Relaxed crystal structures

Cu3FeGa4O9 (P-6m2), relaxed in r2SCAN+U:
{"group": "P-6m2", "cell": {"a": 3.054, "c": 23.163}, "sites": [["Fe", "1c", "1/3", "2/3", 0], ["O", "1a", 0, 0, 0], ["O", "2h", "1/3", "2/3", 0.0899], ["Ga", "2g", 0, 0, 0.1327], ["O", "2i", "2/3", "1/3", 0.1749], ["Cu", "2i", "2/3", "1/3", 0.2551], ["O", "2i", "2/3", "1/3", 0.3354], ["Ga", "2h", "1/3", "2/3", 0.3776], ["O", "2g", 0, 0, 0.4197], ["Cu", "1b", 0, 0, 0.5]]}

CuFeSc2O5 (P-6m2), relaxed in r2SCAN:
{"group": "P-6m2", "cell": {"a": 3.267, "c": 11.624}, "sites": [["Sc", "2g", 0, 0, 0.2579], ["Fe", "1c", "1/3", "2/3", 0], ["Cu", "1f", "2/3", "1/3", 0.5], ["O", "1a", 0, 0, 0], ["O", "2h", "1/3", "2/3", 0.1721], ["O", "2i", "2/3", "1/3", 0.3436]]}

Cu3FeRh4O9 (Cmc21), relaxed in r2SCAN+U:
{"group": "Cmc2_1", "cell": {"a": 47.925, "b": 6.084, "c": 5.342}, "sites": [["Cu", "4a", 0, 0.1255, 0.0007], ["Cu", "4a", 0, 0.3754, 0.5], ["Cu", "8b", 0.1193, 0.3634, 0.1572], ["Cu", "8b", 0.1201, 0.1148, 0.6691], ["Fe", "8b", 0.2335, 0.3458, 0.4412], ["Rh", "8b", 0.0599, 0.1248, 0.3321], ["Rh", "8b", 0.0599, 0.3748, 0.8316], ["Rh", "8b", 0.1782, 0.3757, 0.4935], ["Rh", "8b", 0.1808, 0.1252, 0.997], ["O", "8b", 0.0386, 0.1252, 0.0006], ["O", "8b", 0.0386, 0.3752, 0.4999], ["O", "8b", 0.0813, 0.1244, 0.6639], ["O", "8b", 0.081, 0.3743, 0.163], ["O", "8b", 0.1577, 0.3674, 0.1567], ["O", "8b", 0.1589, 0.1183, 0.67], ["O", "8b", 0.2015, 0.137, 0.3343], ["O", "8b", 0.2004, 0.3835, 0.8169], ["O", "8b", 0.2478, 0.3847, 0.1121]]}

Cu3FeRh4O9 (R3m), relaxed in r2SCAN+U:
{"group": "R3m", "cell": {"a": 3.147, "c": 68.836}, "sites": [["Fe", "3a", 0, 0, 0.9998], ["O", "3a", 0, 0, 0.3328], ["O", "3a", 0, 0, 0.0299], ["O", "3a", 0, 0, 0.9698], ["Rh", "3a", 0, 0, 0.3775], ["Rh", "3a", 0, 0, 0.6226], ["O", "3a", 0, 0, 0.7249], ["O", "3a", 0, 0, 0.2751], ["Cu", "3a", 0, 0, 0.7517], ["Cu", "3a", 0, 0, 0.2484], ["O", "3a", 0, 0, 0.7784], ["O", "3a", 0, 0, 0.2216], ["Rh", "3a", 0, 0, 0.1259], ["Rh", "3a", 0, 0, 0.8742], ["O", "3a", 0, 0, 0.4733], ["O", "3a", 0, 0, 0.5268], ["Cu", "3a", 0, 0, 0.5]]}

CuFeRh2O5 (Cmc21), relaxed in r2SCAN+U:
{"group": "Cmc2_1", "cell": {"a": 25.12, "b": 6.014, "c": 5.36}, "sites": [["Cu", "4a", 0, 0.3541, 0.1572], ["Cu", "4a", 0, 0.107, 0.6798], ["Fe", "8b", 0.2182, 0.3468, 0.4303], ["Rh", "8b", 0.112, 0.3755, 0.4976], ["Rh", "8b", 0.117, 0.1252, 1.0003], ["O", "8b", 0.0728, 0.3669, 0.1622], ["O", "8b", 0.0745, 0.1177, 0.6756], ["O", "8b", 0.1567, 0.1372, 0.335], ["O", "8b", 0.1546, 0.3848, 0.8191], ["O", "8b", 0.2459, 0.3841, 0.1037]]}

CuFeRh2O5 (P63/mmc), relaxed in r2SCAN+U:
{"group": "P6_3/mmc", "cell": {"a": 3.187, "c": 23.095}, "sites": [["Cu", "2a", 0, 0, 0], ["O", "4e", 0, 0, 0.0796], ["Rh", "4f", "1/3", "2/3", 0.6206], ["O", "4f", "1/3", "2/3", 0.1612], ["Fe", "2c", "1/3", "2/3", 0.25], ["O", "2b", 0, 0, 0.25]]}
